Relaxed structures: P63/mmc Re(0001) on R-3m AgScO2(0001)

8 cells of Re(0001) on 6 of AgScO2(0001), with [11-20] along [1-100]; the film is strained by +0.7% and +0.7% in the plane and −0.4% along its normal. The learned potential PET-MAD placed the film on the substrate, for up to three pairs of terminations. DFT then relaxed up to 6 Å on each side of the interface, with the rest of the substrate held and the rest of the film rigid, and the same atoms of each slab alone.

The interface (Ag18O36Re48Sc18), relaxed in r2SCAN+rVV10:
120
Lattice="-4.7991 -2.7708 0 4.7991 -8.3122 0 0 0 44.8" pbc="T T F"
Ag 0.099 -9.171 7.122
Ag -1.501 -6.401 7.122
Ag -3.1 -3.63 7.122
O 0.014 -11.069 8.515
O -1.586 -8.298 8.515
O -3.185 -5.528 8.515
O 1.587 -8.313 8.595
O -0.013 -5.542 8.595
O -1.613 -2.772 8.595
Sc 3.18 -7.393 9.528
Sc 1.581 -4.622 9.528
Sc -0.019 -1.852 9.528
Sc 1.617 -10.142 9.652
Sc 0.018 -7.371 9.652
Sc -1.582 -4.601 9.652
O -0.027 -9.247 10.617
O 3.223 -9.218 10.607
O -1.627 -6.477 10.617
O 1.623 -6.447 10.607
O -3.227 -3.706 10.617
O 0.023 -3.676 10.607
Ag 0 -9.236 12.669
Ag -1.6 -6.465 12.669
Ag 1.6 -6.465 12.669
Ag -3.199 -3.694 12.669
Ag 0 -3.694 12.669
Ag -1.6 -0.924 12.669
O 0 -9.236 14.736
O -1.6 -6.465 14.736
O 1.6 -6.465 14.736
O -3.199 -3.694 14.736
O 0 -3.694 14.736
O -1.6 -0.924 14.736
Sc 1.6 -8.312 15.764
Sc 0 -5.542 15.764
Sc 3.199 -5.542 15.764
Sc -1.6 -2.771 15.764
Sc 1.6 -2.771 15.764
Sc 0 0 15.764
O 0 -7.389 16.793
O 3.199 -7.389 16.793
O -1.6 -4.618 16.793
O 1.6 -4.618 16.793
O -3.199 -1.847 16.793
O 0 -1.847 16.793
Ag 0 -7.389 18.86
Ag 3.199 -7.389 18.86
Ag -1.6 -4.618 18.86
Ag 1.6 -4.618 18.86
Ag -3.199 -1.847 18.86
Ag 0 -1.847 18.86
O 1.574 -10.16 20.916
O 3.199 -7.372 20.93
O -1.599 -4.642 20.923
O 1.628 -4.625 20.925
O 0.011 -1.845 20.908
O -0.012 -7.397 20.951
Sc 3.184 -9.218 21.882
Sc -3.179 -3.699 21.902
Sc 0.009 -3.723 21.887
Sc -0.034 -9.216 22.014
Sc -1.572 -6.464 22.026
Sc 1.595 -6.491 21.997
O 1.61 -8.387 22.991
O 0.046 -5.501 22.992
O 3.148 -5.522 23.028
O -4.766 -2.8 22.995
O 1.564 -2.779 22.998
O -1.601 -2.738 22.964
Ag 1.609 -10.101 24.537
Ag 1.59 -4.706 24.549
Ag -0.01 -1.858 24.466
Re 0.769 -3.235 26.744
Re 0.786 -8.784 26.782
Re -1.576 -7.413 26.755
Re 3.194 -7.411 26.755
Re 0.779 -6.062 26.769
Re -1.601 -4.652 26.756
Re -3.998 -3.286 26.752
Re -1.569 -1.871 26.765
Re 1.603 -4.657 28.834
Re -3.198 -4.649 28.845
Re -0.799 -0.489 28.849
Re -0.806 -8.807 28.863
Re 1.604 -7.417 28.866
Re -0.807 -6.03 28.858
Re -0.799 -3.267 28.851
Re -3.205 -1.867 28.854
Re 0.794 -8.798 31.157
Re -1.603 -7.414 31.157
Re 3.199 -7.42 31.159
Re 0.794 -6.029 31.156
Re -1.609 -4.637 31.155
Re -4.002 -3.259 31.162
Re 0.797 -3.261 31.161
Re -1.603 -1.873 31.16
Re -0.798 -8.809 33.305
Re 1.601 -7.424 33.305
Re -0.798 -6.039 33.305
Re -3.198 -4.653 33.305
Re 1.601 -4.653 33.305
Re -0.798 -3.268 33.305
Re -3.198 -1.883 33.305
Re -0.798 -0.497 33.305
Re 0.798 -8.806 35.561
Re -1.601 -7.421 35.561
Re 3.198 -7.421 35.561
Re 0.799 -6.036 35.561
Re -1.601 -4.65 35.561
Re -4.001 -3.265 35.561
Re 0.798 -3.265 35.561
Re -1.601 -1.88 35.561
Re -0.802 -8.806 37.662
Re 1.598 -7.42 37.662
Re -0.802 -6.035 37.662
Re -3.201 -4.65 37.662
Re 1.598 -4.65 37.662
Re -0.802 -3.264 37.662
Re -3.201 -1.879 37.662
Re -0.802 -0.493 37.662

The strained slab of P63/mmc Re(0001) alone (Re48), relaxed in r2SCAN+rVV10:
48
Lattice="-4.7991 -2.7708 0 4.7991 -8.3122 0 0 0 24" pbc="T T F"
Re 0.79 -8.796 6.57
Re -1.609 -7.411 6.57
Re 3.19 -7.411 6.57
Re 0.79 -6.025 6.57
Re -1.609 -4.64 6.57
Re -4.009 -3.255 6.57
Re 0.79 -3.255 6.57
Re -1.609 -1.869 6.57
Re -0.808 -8.798 8.642
Re 1.591 -7.413 8.642
Re -0.808 -6.027 8.642
Re -3.208 -4.642 8.642
Re 1.591 -4.642 8.642
Re -0.808 -3.256 8.642
Re -3.208 -1.871 8.642
Re -0.808 -0.486 8.642
Re 0.79 -8.796 10.953
Re -1.609 -7.41 10.953
Re 3.19 -7.41 10.953
Re 0.79 -6.025 10.953
Re -1.609 -4.639 10.953
Re -4.009 -3.254 10.953
Re 0.79 -3.254 10.953
Re -1.609 -1.869 10.953
Re -0.802 -8.809 13.099
Re 1.598 -7.423 13.099
Re -0.802 -6.038 13.099
Re -3.201 -4.652 13.099
Re 1.598 -4.652 13.099
Re -0.802 -3.267 13.099
Re -3.201 -1.882 13.099
Re -0.802 -0.496 13.099
Re 0.795 -8.805 15.354
Re -1.605 -7.42 15.354
Re 3.194 -7.42 15.354
Re 0.795 -6.035 15.354
Re -1.605 -4.649 15.354
Re -4.004 -3.264 15.354
Re 0.795 -3.264 15.354
Re -1.605 -1.879 15.354
Re -0.805 -8.805 17.455
Re 1.594 -7.419 17.455
Re -0.805 -6.034 17.455
Re -3.205 -4.649 17.455
Re 1.594 -4.649 17.455
Re -0.805 -3.263 17.455
Re -3.205 -1.878 17.455
Re -0.805 -0.492 17.455
